Relaxed surfaces of OsCu2Zn3 (Cmmm)

Miller indices refer to the conventional cell with roughly a = 11.7 Å, b = 3.9 Å, c = 3.4 Å. A slab's termination, or an adsorbate's site, needn't be the most stable one. Unless it was free, the lattice is the bulk crystal's, which may come from another functional.

A (311) slab (10 Cu, 5 Os and 15 Zn atoms), relaxed in r2SCAN:
30
Lattice="5.1531 0 0 0.8876 6.9859 0 0 0 23.0058" pbc="T T F"
Zn 0.683 5.183 7.022
Zn 2.087 2.943 7.071
Zn 3.545 0.583 7.158
Cu 0.879 0.553 7.264
Cu 3.29 5.212 7.301
Os 4.673 2.924 7.396
Os 2.28 1.407 9.327
Cu 4.63 6.039 9.343
Zn 2.041 6.068 9.325
Zn 4.853 1.432 9.411
Zn 3.442 3.745 9.409
Cu 0.898 3.829 9.402
Os 0 0 11.503
Zn 2.577 0 11.503
Zn 1.165 2.33 11.487
Cu 3.727 2.361 11.549
Cu 2.313 4.625 11.456
Zn 4.876 4.656 11.519
Zn 2.599 3.24 13.597
Cu 5.142 3.157 13.604
Zn 1.188 5.554 13.595
Cu 1.411 0.946 13.662
Zn 4 0.918 13.681
Os 3.761 5.579 13.679
Os 1.368 4.062 15.61
Cu 2.751 1.773 15.704
Cu 5.161 6.433 15.742
Zn 2.496 6.403 15.848
Zn 3.954 4.043 15.935
Zn 5.358 1.803 15.984

A (511) slab (12 Cu, 6 Os and 18 Zn atoms), relaxed in r2SCAN:
36
Lattice="5.1531 0 0 -1.9562 8.6644 0 0 0 24.2459" pbc="T T F"
Zn 0.611 3.669 7.294
Cu 3.13 3.79 7.416
Zn -0.804 5.955 7.687
Os 1.757 5.82 8.014
Zn 2.957 8.045 8.194
Cu 0.386 8.03 8.457
Zn 3.481 1.551 8.824
Cu 0.883 1.518 8.942
Os -0.609 3.781 9.531
Zn 1.961 3.804 9.615
Zn 0.547 6.047 10.164
Cu 3.177 6.108 10.173
Cu 1.778 8.27 10.623
Zn -0.812 8.32 10.659
Zn -0.25 1.913 11.257
Os 2.342 1.88 11.27
Zn 3.472 4.15 11.845
Cu 0.89 4.176 11.892
Cu -0.536 6.383 12.354
Zn 2.035 6.409 12.401
Os 5.121 0.015 12.976
Zn 0.603 8.646 12.988
Zn 1.165 2.24 13.587
Cu 3.728 2.289 13.623
Zn -0.194 4.513 14.081
Cu 2.329 4.451 14.073
Zn 3.545 6.756 14.631
Os 0.962 6.779 14.715
Cu 1.426 0.377 15.304
Zn 3.982 0.344 15.422
Cu -0.033 2.529 15.789
Zn 2.549 2.515 16.052
Os 3.749 4.739 16.232
Zn 1.157 4.604 16.559
Cu 2.376 6.77 16.83
Zn -0.258 6.89 16.952

A (110) slab (16 Cu, 8 Os and 24 Zn atoms), relaxed in r2SCAN:
48
Lattice="6.8995 0 0 3.4498 6.1392 0 0 0 28.9291" pbc="T T F"
Zn 5.175 0.7 7.29
Cu 3.593 2.496 8.041
Cu 6.756 2.496 8.041
Zn 5.175 4.476 8.198
Zn 8.624 4.276 8.349
Os 6.938 6.121 9.006
Os 10.31 6.121 9.006
Zn 1.725 1.787 9.461
Zn 5.175 1.814 9.781
Cu 3.439 3.666 10.217
Cu 6.91 3.666 10.217
Zn 5.175 5.539 10.784
Zn 8.624 5.532 10.834
Cu 3.386 1.315 11.449
Cu 6.963 1.315 11.449
Zn 5.175 3.091 12.04
Zn 8.624 3.108 12.039
Os 3.465 4.952 12.647
Os 6.884 4.952 12.647
Zn 5.175 0.663 13.228
Zn 1.725 0.664 13.261
Cu 3.458 2.445 13.846
Cu 6.891 2.445 13.846
Zn 5.175 4.344 14.475
Zn 8.624 4.353 14.454
Cu 3.458 0.114 15.083
Cu 6.891 0.114 15.083
Zn 1.725 1.894 15.668
Zn 5.175 1.896 15.701
Os 3.434 3.746 16.282
Os 6.915 3.746 16.282
Zn 5.175 5.59 16.89
Zn 8.624 5.606 16.889
Cu 3.386 1.244 17.48
Cu 6.963 1.244 17.48
Zn 5.175 3.165 18.095
Zn 8.624 3.159 18.145
Cu 3.46 5.031 18.712
Cu 6.889 5.031 18.712
Zn 5.175 0.744 19.148
Zn 1.725 0.772 19.468
Os 3.489 2.577 19.923
Os 6.861 2.577 19.923
Zn 5.175 4.422 20.58
Zn 8.624 4.222 20.731
Cu 3.593 0.063 20.888
Cu 6.756 0.063 20.888
Zn 5.175 1.859 21.639
